Relaxed point defects in NaScSe2 (R-3m)

Each is one defect in a periodic cell, named by the atoms that it adds and removes. Nearby atoms may have rearranged, and its site needn't be the most stable one. Unless it was free, the lattice is the bulk crystal's, which may come from another functional.

Sc in place of one Se atom (Na12Sc13Se23, charge +5), loosely relaxed in r2SCAN:
48
Lattice="-7.8548 2.2675 -6.8789 -1.9637 -7.9361 -6.8789 -9.8184 1.1337 6.8789" pbc="T T T"
Sc -9.861 -3.259 -10.59
Se -5.8 -5.813 -8.868
Se -11.696 -2.689 -8.575
Se -8.148 -2.944 -8.472
Sc -10.033 -4.102 -7.215
Na -16.035 -4.485 -6.958
Na -5.928 -1.168 -6.859
Na -9.711 -0.863 -6.881
Na -13.023 -4.746 -6.827
Na -6.977 -4.763 -6.672
Se -7.885 -6.808 -5.052
Se -11.902 -0.108 -5.087
Se -3.899 -6.861 -4.931
Se -17.738 -3.443 -4.864
Se -9.748 -3.246 -4.886
Se -7.787 0.062 -4.871
Se -5.701 -3.395 -4.778
Se -13.843 -3.295 -4.834
Sc -10.054 0.942 -3.691
Sc -5.613 1.007 -3.643
Sc -5.939 -5.785 -3.469
Sc -13.633 -5.594 -3.464
Sc -3.802 -2.12 -3.49
Sc -13.883 1.042 -3.533
Sc -9.732 -5.649 -3.444
Sc -7.686 -2.196 -3.374
Sc -15.757 -2.351 -3.344
Sc -11.883 -2.222 -3.343
Se -11.879 2.09 -2.154
Se -7.804 -4.55 -1.959
Se -11.702 -4.517 -1.975
Se -9.767 -1.081 -1.984
Se -1.821 -1.132 -2.029
Se -15.773 2.246 -2.041
Se -13.855 -1.14 -1.888
Se -5.76 -1.076 -1.933
Na -11.763 -0.093 -0.164
Na -9.791 -3.421 -0.075
Na -11.767 -6.783 -0.032
Na -13.598 -3.423 -0.038
Na -5.95 -3.44 -0.038
Na -7.775 -0.286 0.014
Na -3.839 -0.066 -0.031
Se -9.665 1.362 1.637
Se -13.576 1.142 1.77
Se -11.733 -2.196 1.887
Se -7.997 -2.388 1.972
Sc -9.771 -0.822 3.146

Sc in place of one Se atom (Na12Sc13Se23, charge +2, atomic moments summing to 1 μB), loosely relaxed in r2SCAN:
48
Lattice="-7.8548 2.2675 -6.8789 -1.9637 -7.9361 -6.8789 -9.8184 1.1337 6.8789" pbc="T T T"
Sc -9.557 -3.112 -10.629
Sc -11.055 -4.965 -9.024
Se -11.691 -2.377 -8.794
Se -7.853 -2.241 -8.795
Se -5.928 -5.682 -8.73
Na -15.677 -4.553 -6.868
Na -9.781 -1.196 -6.897
Na -7.812 -4.525 -6.84
Na -11.968 -4.366 -6.323
Se -11.929 -0.155 -5.076
Se -7.823 -6.832 -4.955
Se -7.745 -0.065 -4.991
Se -17.597 -3.438 -4.943
Se -9.781 -3.419 -4.922
Se -5.823 -3.427 -4.937
Se -3.792 -6.89 -4.802
Se -13.846 -3.395 -4.809
Sc -9.9 0.741 -3.784
Sc -5.923 -5.66 -3.494
Sc -13.756 1.089 -3.474
Sc -9.785 -5.685 -3.417
Sc -11.805 -2.329 -3.365
Sc -7.798 -2.313 -3.432
Sc -3.882 -2.233 -3.435
Sc -5.815 1.1 -3.447
Sc -13.747 -5.682 -3.327
Sc -15.706 -2.25 -3.334
Se -9.777 -1.154 -1.952
Se -11.635 2.222 -1.962
Se -11.749 -4.563 -1.872
Se -7.8 -4.58 -1.924
Se -1.947 -1.157 -1.875
Se -13.71 -1.111 -1.889
Se -5.878 -1.143 -1.916
Se -15.638 2.258 -1.911
Na -13.721 -3.407 0.008
Na -9.749 -3.393 -0.036
Na -5.978 -3.438 -0.031
Na -15.646 -0.028 -0.003
Na -7.821 -0.037 0.004
Na -3.934 -0.037 0.001
Na -11.723 0.067 -0.04
Na -17.605 3.354 0.009
Se -11.751 -2.071 1.816
Se -7.877 -2.268 1.965
Se -13.72 1.142 1.967
Se -9.796 1.17 1.954
Sc -9.757 -1.056 3.476

Sc in place of one Se atom (Na12Sc13Se23, charge +4, atomic moments summing to 0.8 μB), loosely relaxed in r2SCAN:
48
Lattice="-7.8548 2.2675 -6.8789 -1.9637 -7.9361 -6.8789 -9.8184 1.1337 6.8789" pbc="T T T"
Sc -10.78 -5.114 -10.263
Sc -9.39 -2.602 -10.329
Se -11.588 -2.562 -8.967
Se -5.89 -5.691 -8.692
Se -7.667 -2.064 -8.576
Na -15.619 -4.564 -6.912
Na -9.828 -1.154 -6.864
Na -7.871 2.207 -6.877
Na -7.712 -4.439 -6.756
Na -11.889 -4.378 -6.654
Se -4.085 -6.65 -5.378
Se -12.032 -0.271 -5.142
Se -7.884 -6.848 -5.022
Se -13.896 -3.473 -4.866
Se -9.78 -3.36 -4.935
Se -5.864 -3.285 -4.928
Se -17.962 -3.463 -4.493
Se -7.933 0.291 -4.494
Sc -5.913 -5.653 -3.67
Sc -9.75 -5.648 -3.461
Sc -10.299 0.353 -3.494
Sc -13.816 1.082 -3.544
Sc -11.894 -2.516 -3.408
Sc -3.878 -2.249 -3.443
Sc -5.57 0.965 -3.372
Sc -13.701 -5.71 -3.338
Sc -7.831 -2.346 -3.34
Sc -15.668 -2.258 -3.238
Se -11.374 2.265 -2.127
Se -7.753 -4.627 -1.955
Se -11.758 -4.638 -1.878
Se -5.849 -1.193 -1.867
Se -1.939 -1.192 -1.892
Se -13.662 -1.075 -1.924
Se -15.563 2.323 -1.9
Se -9.871 -1.418 -1.769
Na -6.026 -3.53 -0.052
Na -11.694 0.167 -0.086
Na -13.661 -3.212 -0.035
Na -3.978 -0.135 -0.012
Na -9.819 -3.61 0.067
Na -7.893 -0.234 0.101
Na -15.562 0.095 0.063
Se -11.685 -1.934 1.78
Se -13.67 1.14 1.915
Se -9.763 1.226 1.919
Se -7.935 -2.366 1.998
Sc -9.678 -0.899 3.483

Sc in place of one Na atom (Na11Sc13Se24, charge +2), loosely relaxed in r2SCAN:
48
Lattice="-7.8548 2.2675 -6.8789 -1.9637 -7.9361 -6.8789 -9.8184 1.1337 6.8789" pbc="T T T"
Sc -9.813 -3.384 -10.355
Se -9.817 -5.67 -8.882
Se -11.789 -2.299 -8.855
Se -5.933 -5.65 -8.84
Se -7.858 -2.312 -8.839
Na -11.769 -4.561 -6.88
Na -7.89 -4.551 -6.89
Na -15.612 -4.547 -6.859
Na -3.97 -4.473 -6.885
Na -9.864 -1.216 -6.894
Na -5.855 -1.199 -6.877
Se -3.856 -6.846 -5.126
Se -17.743 -3.446 -5.116
Se -7.856 0.08 -5.125
Se -5.905 -3.411 -4.96
Se -11.798 -0.007 -4.957
Se -7.891 -6.815 -4.912
Se -13.718 -3.408 -4.905
Se -9.848 -3.424 -4.911
Sc -9.812 1.137 -3.48
Sc -5.873 1.127 -3.478
Sc -13.763 -5.666 -3.404
Sc -9.832 -5.677 -3.4
Sc -5.933 -5.658 -3.444
Sc -7.865 -2.313 -3.443
Sc -3.971 -2.295 -3.446
Sc -15.669 -2.245 -3.435
Sc -11.773 -2.219 -3.441
Sc -13.702 1.12 -3.438
Se -9.79 -1.117 -1.97
Se -5.919 -1.128 -1.976
Se -11.749 2.281 -1.968
Se -7.841 -4.532 -1.929
Se -13.734 -1.128 -1.922
Se -11.783 -4.611 -1.757
Se -1.897 -1.094 -1.765
Se -15.775 2.303 -1.756
Na -5.894 -3.401 -0.004
Na -9.776 -3.321 0.019
Na -11.747 0.015 0.006
Na -7.871 0.02 -0.004
Na -4.025 0.013 -0.021
Se -11.782 -2.223 1.957
Se -7.848 -2.24 1.975
Se -13.704 1.11 1.958
Se -9.822 1.133 1.997
Sc -9.825 -1.151 3.473
Sc -9.818 1.133 6.873

Se in place of one Sc atom (Na23Sc22Se47, charge +1), relaxed in r2SCAN:
92
Lattice="-11.7821 2.2675 -6.8789 0 -2.2675 -13.7577 -9.8184 -10.2036 0" pbc="T T T"
Se -19.637 -9.067 -18.713
Se -13.741 -5.678 -18.714
Se -11.778 -2.269 -18.706
Sc -17.672 -7.938 -17.192
Sc -13.744 -7.931 -17.188
Sc -15.709 -4.534 -17.2
Sc -11.779 -4.542 -17.196
Sc -9.812 -1.13 -17.194
Se -17.663 -10.205 -15.672
Se -13.743 -10.216 -15.667
Se -15.708 -6.802 -15.681
Se -11.775 -6.811 -15.679
Se -13.742 -3.405 -15.682
Se -9.807 -3.405 -15.683
Se -5.878 -3.406 -15.673
Se -11.785 0.003 -15.686
Na -19.63 -9.057 -13.771
Na -15.707 -9.063 -13.754
Na -11.781 -9.069 -13.753
Na -7.855 -9.058 -13.752
Na -17.674 -5.674 -13.758
Na -13.745 -5.675 -13.765
Na -9.822 -5.663 -13.76
Na -5.89 -5.679 -13.757
Na -11.774 -2.283 -13.771
Na -7.832 -2.281 -13.788
Na -9.813 -12.456 -13.74
Na -3.95 -2.25 -13.727
Se -11.79 -11.334 -11.832
Se -17.663 -7.929 -11.828
Se -13.752 -7.933 -11.827
Se -9.825 -7.926 -11.835
Se -5.893 -7.937 -11.831
Se -15.709 -4.526 -11.841
Se -11.785 -4.537 -11.834
Se -7.857 -4.522 -11.847
Se -3.937 -4.534 -11.839
Se -13.699 -1.112 -11.786
Se -9.863 -1.102 -11.788
Se -5.903 -1.13 -11.84
Sc -13.739 -10.201 -10.315
Sc -9.819 -10.197 -10.318
Sc -19.615 -6.762 -10.319
Sc -15.709 -6.803 -10.32
Sc -11.786 -6.801 -10.323
Sc -7.856 -6.808 -10.326
Sc -13.768 -3.442 -10.315
Sc -9.798 -3.436 -10.322
Sc -5.891 -3.401 -10.314
Sc -1.968 -3.405 -10.319
Se -11.783 -0.001 -10.317
Sc -7.815 0.001 -10.313
Se -15.718 -9.058 -8.789
Se -11.789 -9.066 -8.799
Se -7.858 -9.061 -8.799
Se -17.673 -5.68 -8.793
Se -13.74 -5.663 -8.788
Se -9.828 -5.658 -8.795
Se -5.9 -5.673 -8.811
Se -15.718 -2.275 -8.805
Se -7.853 -2.27 -8.805
Se -3.933 -2.263 -8.801
Se -11.783 -2.214 -8.85
Se -9.864 1.112 -8.849
Na -13.746 -7.935 -6.874
Na -9.823 -7.916 -6.906
Na -11.775 -4.552 -6.851
Na -3.945 -4.555 -6.92
Na -15.717 -4.534 -6.874
Na -7.848 -4.535 -6.89
Na -13.753 -1.147 -6.858
Na -9.811 -1.138 -6.87
Na -5.89 -1.133 -6.881
Na -1.973 -1.122 -6.885
Na -17.648 -7.927 -6.84
Se -11.77 -6.813 -4.961
Se -7.861 -6.807 -4.967
Se -9.81 -3.405 -4.959
Se -5.878 -3.415 -4.969
Se -7.847 -0.006 -4.954
Se -3.928 0.003 -4.95
Se -9.817 -10.257 -4.905
Se -15.7 -6.8 -4.946
Sc -11.801 -9.035 -3.432
Sc -9.814 -5.668 -3.433
Sc -5.891 -5.668 -3.437
Sc -7.858 -2.272 -3.444
Sc -3.966 -2.269 -3.442
Sc -5.89 1.133 -3.441
Se -1.918 -1.166 -1.966
Se -9.814 -7.932 -1.921
Se -7.847 -4.537 -1.929

Na in place of one Sc atom (Na24Sc22Se46, charge -2), relaxed in r2SCAN:
92
Lattice="-11.7821 2.2675 -6.8789 0 -2.2675 -13.7577 -9.8184 -10.2036 0" pbc="T T T"
Se -19.638 -9.075 -18.713
Se -13.753 -5.657 -18.711
Se -11.781 -2.263 -18.713
Sc -17.676 -7.939 -17.197
Sc -13.742 -7.936 -17.192
Sc -15.703 -4.535 -17.195
Sc -11.784 -4.532 -17.199
Sc -9.813 -1.137 -17.198
Sc -5.886 -1.138 -17.191
Se -17.678 -10.2 -15.682
Se -13.767 -10.174 -15.684
Se -15.717 -6.796 -15.676
Se -11.785 -6.792 -15.673
Se -13.742 -3.4 -15.677
Se -9.837 -3.395 -15.681
Se -5.918 -3.398 -15.687
Se -11.779 -0.008 -15.682
Na -11.786 -9.075 -13.761
Na -7.845 -9.086 -13.765
Na -9.818 -5.656 -13.752
Na -5.872 -5.667 -13.763
Na -7.829 -2.287 -13.764
Na -19.675 -9.092 -13.691
Na -15.715 -9.075 -13.743
Na -17.685 -5.682 -13.746
Na -13.755 -5.665 -13.74
Na -11.78 -2.226 -13.685
Na -3.952 -2.246 -13.747
Se -13.871 -1.207 -11.897
Se -9.689 -1.21 -11.894
Se -11.762 -11.344 -11.832
Se -17.67 -7.941 -11.841
Se -13.737 -7.943 -11.839
Se -9.814 -7.947 -11.841
Se -5.879 -7.946 -11.837
Se -15.721 -4.562 -11.827
Se -11.779 -4.551 -11.843
Se -7.831 -4.567 -11.83
Se -3.917 -4.541 -11.832
Se -5.862 -1.138 -11.825
Sc -13.746 -10.208 -10.315
Sc -9.815 -10.208 -10.315
Sc -19.665 -6.853 -10.317
Sc -15.715 -6.806 -10.309
Sc -11.781 -6.802 -10.311
Sc -7.856 -6.804 -10.321
Sc -13.716 -3.351 -10.318
Sc -9.843 -3.352 -10.32
Sc -5.893 -3.4 -10.324
Sc -1.964 -3.402 -10.317
Na -11.784 0.004 -10.32
Sc -7.911 0 -10.313
Se -15.678 -9.083 -8.807
Se -11.766 -9.083 -8.803
Se -7.847 -9.084 -8.803
Se -13.75 -5.699 -8.812
Se -9.8 -5.696 -8.815
Se -5.891 -5.677 -8.8
Se -17.661 -5.643 -8.809
Se -15.71 -2.264 -8.794
Se -7.84 -2.28 -8.793
Se -3.917 -2.275 -8.8
Se -11.775 -2.417 -8.743
Se -9.692 1.207 -8.738
Na -17.639 -7.911 -6.882
Na -13.724 -7.944 -6.881
Na -9.813 -7.897 -6.878
Na -11.79 -4.57 -6.878
Na -3.961 -4.556 -6.876
Na -15.694 -4.531 -6.897
Na -7.869 -4.525 -6.875
Na -13.705 -1.116 -6.946
Na -9.844 -1.115 -6.946
Na -5.888 -1.133 -6.882
Na -11.785 2.231 -6.947
Na -1.926 -1.161 -6.815
Se -9.823 -10.053 -5.016
Se -15.706 -6.796 -4.957
Se -9.832 -3.39 -4.953
Se -7.861 0.005 -4.957
Se -3.938 0.011 -4.965
Se -11.798 -6.774 -4.94
Se -7.847 -6.774 -4.945
Se -5.92 -3.388 -4.949
Sc -11.756 -9.12 -3.436
Sc -9.815 -5.67 -3.444
Sc -5.884 -5.666 -3.447
Sc -7.851 -2.266 -3.439
Sc -3.869 -2.267 -3.442
Se -9.821 -7.92 -1.913
Se -7.859 -4.53 -1.913
Se -2.092 -1.057 -1.86
